Relaxed surfaces of PbW12V (I4/mmm)

Miller indices refer to the conventional cell with roughly a = 3.2 Å, c = 93.3 Å. A slab's termination, or an adsorbate's site, needn't be the most stable one. Unless it was free, the lattice is the bulk crystal's, which may come from another functional.

A (001) slab (2 Pb, 2 V and 24 W atoms), relaxed in r2SCAN:
28
Lattice="3.166 0 0 0 3.166 0 0 0 57.9682" pbc="T T F"
Pb 0 0 7.254
W 1.583 1.583 9.457
W 0 0 10.895
V 1.583 1.583 12.425
W 0 0 13.942
W 1.583 1.583 15.502
W 0 0 17.097
W 1.583 1.583 18.672
W 0 0 20.266
W 1.583 1.583 21.848
W 0 0 23.437
W 1.583 1.583 25.023
W 0 0 26.607
W 1.583 1.583 28.193
W 0 0 29.775
W 1.583 1.583 31.362
W 0 0 32.946
W 1.583 1.583 34.531
W 0 0 36.12
W 1.583 1.583 37.702
W 0 0 39.297
W 1.583 1.583 40.871
W 0 0 42.467
W 1.583 1.583 44.026
V 0 0 45.543
W 1.583 1.583 47.074
W 0 0 48.511
Pb 1.583 1.583 50.715

A (110) slab (10 Pb, 10 V and 120 W atoms), relaxed in r2SCAN:
140
Lattice="4.4774 0 0 -2.2387 46.4769 0 0 0 23.6947" pbc="T T F"
Pb -0.001 2.724 6.285
Pb 2.24 43.753 6.285
W 0 11.494 7.427
W 2.238 13.045 7.43
W 0 14.622 7.413
W 2.238 16.184 7.42
W 0 17.754 7.417
W 2.239 19.319 7.417
W 0 20.888 7.416
W 2.239 22.455 7.418
W 0 24.022 7.418
W 2.239 25.589 7.416
W 0 27.157 7.417
W 2.239 28.723 7.417
W 0 30.293 7.42
W 2.239 31.854 7.413
W 0 33.432 7.43
W 2.239 34.983 7.427
W 2.238 4.04 7.482
W -0.001 5.441 7.486
W -0.001 8.402 7.486
W 2.238 9.925 7.472
W 0.001 36.552 7.472
W 2.239 38.075 7.486
W 2.239 41.036 7.486
W 0.001 42.437 7.482
V 2.238 6.889 7.57
V 0.001 39.588 7.57
Pb 2.239 1.727 9.321
Pb 0 44.749 9.321
W -0.001 3.812 9.509
W 2.24 42.665 9.509
W 0 9.918 9.624
W 2.238 11.5 9.605
W 0 13.057 9.597
W 2.238 14.629 9.594
W 0 16.19 9.592
W 2.239 17.758 9.593
W 0 19.323 9.591
W 2.239 20.889 9.591
W 0 22.455 9.592
W 2.239 24.022 9.592
W 0 25.587 9.591
W 2.239 27.154 9.591
W 0 28.719 9.593
W 2.239 30.287 9.592
W 0 31.848 9.594
W 2.239 33.42 9.597
W 0.001 34.977 9.605
W 2.239 36.558 9.624
W 2.238 5.313 9.684
V -0.001 6.851 9.661
W 2.238 8.359 9.655
W 0 38.118 9.655
V 2.239 39.626 9.661
W 0 41.164 9.684
Pb -0.002 1.676 11.847
W 2.237 3.746 11.847
W 0 5.22 11.847
V 2.238 6.815 11.847
W 0 8.321 11.847
W 2.238 9.907 11.847
W -0.001 11.492 11.847
W 2.238 13.054 11.847
W 0 14.628 11.847
W 2.238 16.189 11.847
W 0 17.758 11.847
W 2.238 19.322 11.847
W 0 20.89 11.847
W 2.239 22.454 11.847
W 0 24.023 11.847
W 2.239 25.587 11.847
W 0 27.155 11.847
W 2.239 28.719 11.847
W 0 30.288 11.847
W 2.239 31.849 11.847
W 0 33.423 11.847
W 2.239 34.985 11.847
W 0 36.57 11.847
W 2.239 38.156 11.847
V 0.001 39.661 11.847
W 2.239 41.257 11.847
W 0.002 42.73 11.847
Pb 2.241 44.8 11.847
W 2.238 5.313 14.01
V -0.001 6.851 14.034
W 2.238 8.359 14.039
W 0 38.118 14.039
V 2.239 39.626 14.034
W 0 41.164 14.01
W 0 9.918 14.071
W 2.238 11.5 14.09
W 0 13.057 14.098
W 2.238 14.629 14.101
W 0 16.19 14.103
W 2.239 17.758 14.102
W 0 19.323 14.103
W 2.239 20.889 14.104
W 0 22.455 14.103
W 2.239 24.022 14.103
W 0 25.587 14.104
W 2.239 27.154 14.103
W 0 28.719 14.102
W 2.239 30.287 14.103
W 0 31.848 14.101
W 2.239 33.42 14.098
W 0.001 34.977 14.09
W 2.239 36.558 14.071
W -0.001 3.812 14.186
W 2.24 42.665 14.186
Pb 2.239 1.727 14.374
Pb 0 44.749 14.374
V 2.238 6.889 16.125
V 0.001 39.588 16.125
W 2.238 4.04 16.212
W -0.001 5.441 16.208
W -0.001 8.402 16.209
W 2.238 9.925 16.223
W 0.001 36.552 16.223
W 2.239 38.075 16.209
W 2.239 41.036 16.208
W 0.001 42.437 16.212
W 0 11.494 16.268
W 2.238 13.045 16.265
W 0 14.622 16.281
W 2.238 16.184 16.274
W 0 17.754 16.278
W 2.239 19.319 16.278
W 0 20.888 16.278
W 2.239 22.455 16.276
W 0 24.022 16.276
W 2.239 25.589 16.278
W 0 27.157 16.278
W 2.239 28.723 16.278
W 0 30.293 16.274
W 2.239 31.854 16.281
W 0 33.432 16.265
W 2.239 34.983 16.268
Pb -0.001 2.724 17.409
Pb 2.24 43.753 17.409

A (112) slab (10 Pb, 10 V and 120 W atoms), relaxed in r2SCAN with the first 52 atoms held:
140
Lattice="4.4774 0 0 0 46.5307 0 0 0 25.7641" pbc="T T F"
W 2.239 27.061 10.837
W 0 28.643 10.913
W 2.239 30.231 10.989
W 0 31.81 11.065
W 2.239 33.402 11.142
W 0 34.975 11.218
W 2.239 36.568 11.295
W 0 38.13 11.37
V 2.239 39.63 11.442
W 0 41.168 11.516
W 2.239 42.614 11.586
Pb 0 44.693 11.686
Pb 0 1.407 11.842
W 2.239 3.486 11.942
W 0 4.932 12.012
V 2.239 6.47 12.086
W 0 7.969 12.158
W 2.239 9.531 12.234
W 0 11.125 12.31
W 2.239 12.697 12.386
W 0 14.29 12.463
W 2.239 15.869 12.539
W 0 17.457 12.615
W 2.239 19.039 12.691
W 0 20.622 12.768
W 2.239 22.206 12.844
W 0 23.786 12.92
W 2.239 25.37 12.996
W 0 26.953 13.073
W 2.239 28.535 13.149
W 0 30.123 13.225
W 2.239 31.702 13.301
W 0 33.295 13.378
W 2.239 34.867 13.454
W 0 36.461 13.531
W 2.239 38.023 13.606
V 0 39.523 13.678
W 2.239 41.06 13.752
W 0 42.507 13.822
Pb 2.239 44.585 13.922
Pb 2.239 1.299 14.078
W 0 3.378 14.178
W 2.239 4.825 14.248
V 0 6.362 14.322
W 2.239 7.862 14.394
W 0 9.424 14.47
W 2.239 11.018 14.546
W 0 12.59 14.622
W 2.239 14.182 14.699
W 0 15.762 14.775
W 2.239 17.349 14.851
W 0 18.931 14.928
Pb 0 2.679 6.349
W 2.239 3.952 7.599
W 0 5.351 7.65
V 2.239 6.79 7.806
W 0 8.308 7.795
W 2.239 9.829 7.862
W 0 11.4 7.903
W 2.239 12.953 7.989
W 0 14.537 8.053
W 2.239 16.104 8.138
W 0 17.685 8.213
W 2.239 19.262 8.29
W 0 20.845 8.366
W 2.239 22.425 8.444
W 0 24.008 8.521
W 2.239 25.589 8.598
Pb 2.239 44.174 8.598
W 0 27.173 8.677
W 2.239 28.753 8.755
W 0 30.339 8.835
W 2.239 31.915 8.902
W 0 33.508 8.99
W 2.239 35.073 9.051
W 0 36.656 9.149
W 2.239 38.202 9.224
Pb 2.239 1.513 9.287
V 0 39.727 9.349
W 2.239 41.213 9.367
W 0 42.638 9.49
W 0 3.628 9.594
W 2.239 5.121 9.847
V 0 6.647 9.892
W 2.239 8.147 9.963
W 0 9.7 10.012
W 2.239 11.282 10.075
W 0 12.843 10.147
W 2.239 14.424 10.222
W 0 15.996 10.296
W 2.239 17.578 10.373
W 0 19.156 10.448
W 2.239 20.737 10.524
W 0 22.318 10.6
W 2.239 23.899 10.677
W 0 25.48 10.753
W 2.239 20.512 15.011
W 0 22.093 15.087
W 2.239 23.674 15.164
W 0 25.255 15.241
W 2.239 26.836 15.316
W 0 28.415 15.391
W 2.239 29.996 15.468
W 0 31.568 15.542
W 2.239 33.149 15.617
W 0 34.71 15.689
W 2.239 36.292 15.752
W 0 37.846 15.801
V 2.239 39.345 15.873
W 0 40.871 15.917
W 2.239 42.364 16.171
W 2.239 3.354 16.274
W 0 4.779 16.397
V 2.239 6.265 16.415
W 0 7.79 16.54
Pb 0 44.479 16.477
W 2.239 9.336 16.615
W 0 10.92 16.713
W 2.239 12.484 16.774
W 0 14.077 16.862
W 2.239 15.653 16.93
W 0 17.24 17.009
W 2.239 18.819 17.087
Pb 0 1.818 17.167
W 0 20.403 17.166
W 2.239 21.985 17.243
W 0 23.567 17.32
W 2.239 25.148 17.398
W 0 26.73 17.474
W 2.239 28.307 17.551
W 0 29.888 17.626
W 2.239 31.456 17.711
W 0 33.039 17.776
W 2.239 34.592 17.861
W 0 36.163 17.902
W 2.239 37.685 17.969
V 0 39.202 17.958
W 2.239 40.641 18.114
W 0 42.041 18.165
Pb 2.239 43.313 19.415

A (114) slab (10 Pb, 10 V and 120 W atoms), relaxed in r2SCAN with the first 60 atoms held:
140
Lattice="4.4774 0 0 2.2387 46.692 0 0 0 27.7987" pbc="T T F"
Pb 2.239 44.646 11.515
W 4.477 22.129 11.595
W 2.239 23.704 11.747
Pb 4.477 1.187 11.827
W 4.477 25.283 11.899
W 2.239 3.259 12.026
W 2.239 26.86 12.051
W 4.477 4.701 12.165
W 4.477 28.437 12.203
V 2.239 6.233 12.313
W 2.239 30.019 12.355
W 4.477 7.727 12.457
W 4.477 31.593 12.507
W 2.239 9.284 12.607
W 2.239 33.18 12.66
W 4.477 10.872 12.76
W 4.477 34.746 12.811
W 2.239 12.439 12.911
W 2.239 36.335 12.964
W 4.477 14.026 13.064
W 4.477 37.891 13.114
W 2.239 15.6 13.215
V 2.239 39.386 13.258
W 4.477 17.182 13.368
W 4.477 40.918 13.405
W 2.239 18.759 13.519
W 2.239 42.36 13.544
W 4.477 20.336 13.671
Pb 4.477 44.431 13.744
W 2.239 21.914 13.823
W 4.477 23.49 13.975
Pb 2.239 0.973 14.055
W 2.239 25.068 14.127
W 4.477 3.044 14.255
W 4.477 26.645 14.279
W 2.239 4.486 14.394
W 2.239 28.222 14.431
V 4.477 6.018 14.541
W 4.477 29.804 14.584
W 2.239 7.513 14.685
W 2.239 31.378 14.735
W 4.477 9.069 14.835
W 4.477 32.965 14.888
W 2.239 10.658 14.988
W 2.239 34.532 15.039
W 4.477 12.224 15.139
W 4.477 36.12 15.192
W 2.239 13.811 15.292
W 2.239 37.677 15.342
W 4.477 15.385 15.444
V 4.477 39.171 15.486
W 2.239 16.967 15.596
W 2.239 40.703 15.633
W 4.477 18.544 15.748
W 4.477 42.145 15.772
W 2.239 20.121 15.9
Pb 2.239 44.217 15.972
W 4.477 21.7 16.052
W 2.239 23.275 16.204
Pb 4.477 0.758 16.283
Pb 4.48 2.858 6.276
W 2.241 3.994 7.645
W 4.479 5.362 7.82
V 2.239 6.784 8.035
W 4.477 8.288 8.11
W 2.239 9.799 8.252
W 4.478 11.363 8.372
W 2.239 12.91 8.53
W 4.478 14.486 8.671
W 2.239 16.047 8.83
W 4.478 17.622 8.981
W 2.239 19.193 9.134
Pb 2.24 1.568 9.301
W 4.478 20.769 9.287
W 2.239 22.343 9.444
W 4.477 23.919 9.599
W 4.479 3.541 9.694
W 2.238 25.495 9.749
W 4.477 27.073 9.901
W 2.239 4.995 9.991
V 4.478 6.528 10.129
W 2.238 28.648 10.053
W 4.478 30.226 10.207
W 2.239 8.014 10.271
W 4.477 9.567 10.398
W 2.239 31.801 10.352
W 2.239 11.139 10.536
W 4.478 33.383 10.512
W 4.478 12.696 10.682
W 2.239 34.947 10.654
W 2.239 14.269 10.832
W 4.477 36.516 10.823
W 4.478 15.835 10.981
W 2.237 38.06 10.974
W 2.239 17.41 11.133
V 4.477 39.564 11.161
W 4.477 18.982 11.285
W 2.237 41.045 11.283
W 2.239 20.557 11.436
W 4.477 42.437 11.412
W 2.239 2.967 16.386
W 4.477 24.847 16.362
W 4.479 4.359 16.515
W 2.239 26.422 16.514
V 2.239 5.84 16.637
W 4.477 27.994 16.665
W 4.479 7.344 16.824
W 2.238 29.569 16.818
W 2.239 8.888 16.975
W 4.477 31.135 16.966
W 4.477 10.457 17.145
W 2.238 32.708 17.117
W 2.238 12.021 17.287
W 4.477 34.265 17.263
W 4.477 13.603 17.447
W 2.239 35.837 17.401
W 4.477 37.39 17.528
W 2.238 15.178 17.591
W 4.478 16.756 17.746
V 2.238 38.876 17.669
W 4.477 40.409 17.807
W 2.239 18.331 17.897
W 4.478 19.909 18.05
W 2.237 41.863 18.105
W 2.239 21.485 18.2
W 4.477 23.061 18.355
W 2.238 24.635 18.511
Pb 4.476 43.836 18.498
W 4.477 26.211 18.665
W 2.238 27.782 18.817
W 4.477 29.357 18.969
W 2.238 30.918 19.128
W 4.477 32.494 19.269
W 2.238 34.041 19.427
W 4.477 35.605 19.546
W 2.239 37.116 19.688
V 4.477 38.62 19.764
W 2.237 40.042 19.979
W 4.475 41.41 20.153
Pb 2.236 42.546 21.523

A (116) slab (10 Pb, 10 V and 120 W atoms), relaxed in r2SCAN with the first 84 atoms held:
140
Lattice="4.4774 0 0 0 46.9596 0 0 0 29.7851" pbc="T T F"
W 0 15.618 11.656
W 2.239 31.626 11.708
Pb 0 0.967 11.801
W 2.239 17.191 11.884
W 0 33.204 11.936
W 2.239 3.027 12.099
W 0 18.759 12.11
W 2.239 34.762 12.161
W 0 4.46 12.306
W 2.239 20.327 12.337
W 0 36.341 12.389
V 2.239 5.984 12.526
W 0 21.896 12.564
W 2.239 37.889 12.613
W 0 7.47 12.741
W 2.239 23.463 12.79
V 0 39.375 12.828
W 2.239 9.018 12.965
W 0 25.032 13.017
W 2.239 40.898 13.048
W 0 10.597 13.193
W 2.239 26.6 13.243
W 0 42.332 13.255
W 2.239 12.155 13.418
W 0 28.168 13.47
W 0 13.732 13.646
Pb 2.239 44.391 13.552
W 2.239 29.741 13.697
W 2.239 15.297 13.872
W 0 31.306 13.923
Pb 2.239 0.647 14.017
W 0 16.87 14.099
W 2.239 32.884 14.151
W 0 2.707 14.315
W 2.239 18.438 14.326
W 0 34.442 14.377
W 2.239 4.14 14.522
W 0 20.007 14.553
W 2.239 36.021 14.605
V 0 5.663 14.742
W 2.239 21.576 14.779
W 0 37.569 14.828
W 2.239 7.15 14.957
W 0 23.142 15.006
V 2.239 39.055 15.043
W 0 8.697 15.18
W 2.239 24.712 15.232
W 0 40.578 15.263
W 2.239 10.277 15.409
W 0 26.28 15.459
W 2.239 42.012 15.47
W 0 11.834 15.634
W 2.239 27.848 15.686
Pb 0 44.071 15.768
W 2.239 13.412 15.862
W 0 29.421 15.913
W 0 14.977 16.088
W 2.239 30.986 16.139
Pb 0 0.327 16.233
W 2.239 16.55 16.315
W 0 32.564 16.367
W 2.239 2.387 16.53
W 0 18.118 16.542
W 2.239 34.122 16.592
W 0 3.82 16.737
W 2.239 19.687 16.768
W 0 35.701 16.82
V 2.239 5.343 16.958
W 0 21.256 16.995
W 2.239 37.249 17.044
W 0 6.829 17.172
W 2.239 22.822 17.221
V 0 38.735 17.259
W 2.239 8.377 17.396
W 0 24.391 17.448
W 2.239 40.258 17.479
W 0 9.957 17.624
W 2.239 25.96 17.675
W 0 41.691 17.686
W 2.239 11.514 17.849
W 0 27.528 17.901
Pb 2.239 43.751 17.984
W 0 13.092 18.077
W 2.239 29.101 18.129
Pb 0 3.008 6.244
W 2.239 4.038 7.691
W 0 5.371 7.981
V 2.239 6.769 8.268
W 0 8.257 8.422
W 2.239 9.754 8.637
W 0 11.301 8.834
W 2.239 12.838 9.063
Pb 2.239 1.627 9.318
W 0 14.402 9.28
W 2.239 15.953 9.516
W 0 17.513 9.745
W 0 3.463 9.761
W 2.239 19.072 9.971
W 2.239 4.877 10.126
W 0 20.639 10.198
V 0 6.398 10.361
W 2.239 22.205 10.426
W 2.239 7.871 10.57
W 0 23.774 10.656
W 0 9.413 10.773
W 2.239 25.345 10.881
W 2.239 10.972 10.987
W 0 26.92 11.109
W 0 12.517 11.204
W 2.239 28.492 11.331
W 2.239 14.076 11.429
W 0 30.061 11.555
W 2.239 14.657 18.23
W 0 30.642 18.356
W 0 16.227 18.454
W 2.239 32.202 18.581
W 2.239 17.799 18.676
W 0 33.746 18.798
W 0 19.373 18.904
W 2.239 35.306 19.012
W 2.239 20.944 19.129
W 0 36.847 19.215
W 0 22.514 19.359
V 2.239 38.32 19.424
W 2.239 24.08 19.587
W 0 39.841 19.659
W 0 25.646 19.814
W 2.239 27.206 20.04
W 2.239 41.255 20.024
W 0 28.766 20.269
W 2.239 30.316 20.505
Pb 0 43.091 20.467
W 0 31.881 20.722
W 2.239 33.417 20.951
W 0 34.964 21.148
W 2.239 36.462 21.363
V 0 37.949 21.517
W 2.239 39.347 21.804
W 0 40.681 22.094
Pb 2.239 41.711 23.541

A (114) slab (10 Pb, 10 V and 120 W atoms), relaxed in r2SCAN with the first 50 atoms held:
140
Lattice="4.4774 0 0 2.2387 46.692 0 0 0 25.7301" pbc="T T F"
W 4.477 14.026 10.915
W 4.477 37.891 10.965
W 2.239 15.6 11.067
V 2.239 39.386 11.109
W 4.477 17.182 11.219
W 4.477 40.918 11.257
W 2.239 18.759 11.371
W 2.239 42.36 11.396
W 4.477 20.336 11.523
Pb 4.477 44.431 11.595
W 2.239 21.914 11.675
W 4.477 23.49 11.827
Pb 2.239 0.973 11.907
W 2.239 25.068 11.979
W 4.477 3.044 12.106
W 4.477 26.645 12.131
W 2.239 4.486 12.245
W 2.239 28.222 12.283
V 4.477 6.018 12.393
W 4.477 29.804 12.435
W 2.239 7.513 12.537
W 2.239 31.378 12.587
W 4.477 9.069 12.687
W 4.477 32.965 12.74
W 2.239 10.658 12.84
W 2.239 34.532 12.89
W 4.477 12.224 12.991
W 4.477 36.12 13.043
W 2.239 13.811 13.143
W 2.239 37.677 13.193
W 4.477 15.385 13.295
V 4.477 39.171 13.337
W 2.239 16.967 13.447
W 2.239 40.703 13.485
W 4.477 18.544 13.599
W 4.477 42.145 13.624
W 2.239 20.121 13.751
Pb 2.239 44.217 13.823
W 4.477 21.7 13.903
Pb 4.477 0.758 14.135
W 2.239 23.275 14.055
W 4.477 24.853 14.207
W 2.239 2.83 14.335
W 2.239 26.431 14.359
W 4.477 4.271 14.473
W 4.477 28.008 14.511
V 2.239 5.803 14.621
W 2.239 29.59 14.663
W 4.477 7.298 14.765
W 4.477 31.164 14.815
Pb 2.239 2.493 6.491
W 4.477 24.103 7.566
W 2.238 25.583 7.652
W 4.477 3.707 7.796
W 4.477 27.159 7.769
W 2.239 5.106 7.91
W 2.238 28.679 7.888
W 4.477 30.257 8.047
V 4.477 6.535 8.133
W 2.238 8.052 8.192
W 2.238 31.797 8.186
W 4.477 9.563 8.33
W 2.239 11.126 8.446
W 4.477 33.386 8.361
W 2.239 34.942 8.499
Pb 2.239 44.065 8.494
W 4.478 12.673 8.606
W 4.477 36.525 8.681
W 2.239 14.251 8.754
W 2.239 38.061 8.828
W 4.477 15.823 8.921
V 4.477 39.58 9.024
W 2.239 17.401 9.078
W 2.239 41.065 9.112
W 4.477 18.99 9.233
W 4.477 42.482 9.302
Pb 4.479 1.186 9.361
W 2.239 20.564 9.369
W 4.477 22.144 9.462
W 2.239 23.676 9.535
W 2.24 3.292 9.769
W 4.477 25.303 9.753
W 2.239 26.875 9.899
W 4.478 4.774 10.093
W 4.477 28.466 10.054
V 2.239 6.294 10.21
W 2.238 30.03 10.202
W 4.477 7.788 10.351
W 4.477 31.606 10.356
W 2.239 9.338 10.475
W 2.239 33.176 10.506
W 4.477 10.911 10.613
W 4.477 34.743 10.659
W 2.239 12.465 10.761
W 2.239 36.321 10.818
W 2.239 8.868 14.912
W 2.239 32.724 14.969
W 4.477 10.446 15.072
W 4.477 34.278 15.117
W 2.239 12.014 15.224
W 2.239 35.852 15.256
W 4.478 13.583 15.374
W 4.477 37.401 15.379
W 2.239 15.159 15.528
V 2.238 38.895 15.52
W 4.477 40.415 15.637
W 4.478 16.724 15.676
W 2.239 18.314 15.831
W 4.478 19.887 15.977
W 2.238 41.898 15.961
W 2.239 21.513 16.195
W 4.477 23.045 16.268
W 4.478 2.707 16.428
W 2.239 24.625 16.361
Pb 4.476 44.003 16.369
W 4.477 26.199 16.497
W 2.239 4.124 16.618
V 4.478 5.609 16.706
W 2.239 27.788 16.652
W 4.477 29.367 16.809
W 2.239 7.128 16.902
W 4.477 8.665 17.049
W 2.239 30.939 16.976
W 4.477 32.517 17.124
Pb 2.239 1.125 17.236
W 2.239 10.247 17.231
W 2.239 34.063 17.284
W 4.478 11.803 17.369
W 4.477 35.626 17.4
W 2.239 13.393 17.544
W 2.239 37.137 17.538
V 4.478 38.654 17.597
W 4.477 14.932 17.683
W 2.239 16.51 17.842
W 2.239 40.084 17.82
W 4.478 41.482 17.934
W 4.478 18.031 17.961
W 2.239 19.607 18.078
W 4.478 21.086 18.164
Pb 2.239 42.697 19.239

A (109) slab (8 Pb, 8 V and 96 W atoms), relaxed in r2SCAN with the first 42 atoms held:
112
Lattice="3.166 0 0 -1.583 48.6114 0 0 0 26.8538" pbc="T T F"
W 0 6.907 11.288
Pb 1.583 45.203 11.437
W 1.583 2.151 11.486
V 0 39.893 11.465
W 1.583 34.972 11.613
W 0 29.968 11.734
W 1.583 24.954 11.853
W 0 19.946 11.974
W 1.583 14.932 12.093
W 0 9.927 12.214
W 0 42.749 12.341
V 1.583 5.007 12.361
Pb 1.583 48.309 12.389
W 1.583 37.993 12.539
W 0 33.004 12.665
W 1.583 27.984 12.782
W 0 22.975 12.902
W 1.583 17.966 13.023
W 0 12.957 13.143
W 1.583 7.938 13.26
W 0 3.072 13.424
W 1.583 40.9 13.43
W 0 36.034 13.594
W 1.583 31.016 13.711
W 0 26.006 13.831
W 1.583 20.998 13.952
W 0 15.988 14.072
W 1.583 10.968 14.189
W 0 5.979 14.315
W 1.583 1.223 14.513
V 0 38.965 14.492
Pb 1.583 44.275 14.464
W 1.583 34.045 14.64
W 0 29.04 14.761
W 1.583 24.026 14.88
W 0 19.018 15.001
W 1.583 14.004 15.119
W 0 9 15.241
V 1.583 4.079 15.388
W 0 41.821 15.368
Pb 1.583 47.381 15.416
W 1.583 37.065 15.566
W 0 5.075 7.535
W 1.583 32.806 7.847
W 0 37.846 7.773
W 0 27.816 7.971
W 1.583 22.808 8.09
W 0 17.803 8.209
W 1.583 3.303 8.331
W 1.583 12.794 8.328
Pb 1.583 45.874 8.3
W 0 7.649 8.431
W 1.583 35.944 8.599
V 0 40.95 8.576
W 0 30.95 8.705
W 1.583 25.949 8.825
W 0 20.942 8.945
Pb 0 0.805 9.063
W 1.583 15.937 9.066
W 0 10.943 9.189
W 0 43.383 9.19
V 1.583 5.961 9.443
W 1.583 38.923 9.518
W 0 33.945 9.61
W 1.583 28.934 9.739
W 0 23.926 9.856
W 1.583 18.918 9.977
W 0 13.913 10.095
W 1.583 8.905 10.203
W 0 3.99 10.411
W 1.583 41.785 10.452
W 0 36.944 10.591
W 1.583 31.942 10.701
W 0 26.938 10.817
W 1.583 21.928 10.936
W 0 16.921 11.056
W 1.583 11.909 11.178
W 0 32.063 15.676
W 1.583 27.051 15.798
W 0 22.044 15.918
W 1.583 17.034 16.037
W 0 12.03 16.153
W 1.583 7.028 16.263
W 0 2.187 16.401
W 1.583 39.982 16.443
W 0 35.067 16.651
W 1.583 30.059 16.759
W 0 25.054 16.877
W 1.583 20.046 16.998
W 0 15.039 17.115
W 1.583 10.027 17.244
W 0 5.049 17.335
V 0 38.011 17.411
W 1.583 0.589 17.664
W 1.583 33.029 17.665
W 0 28.035 17.788
Pb 1.583 43.167 17.791
W 1.583 23.03 17.909
W 0 18.023 18.029
W 1.583 13.022 18.149
V 1.583 3.022 18.277
W 0 8.028 18.255
W 1.583 36.323 18.423
W 0 31.178 18.526
W 0 40.669 18.523
W 1.583 26.169 18.645
Pb 1.583 46.709 18.554
W 0 21.164 18.764
W 1.583 16.156 18.883
W 0 11.166 19.006
W 1.583 6.126 19.081
W 1.583 38.897 19.319
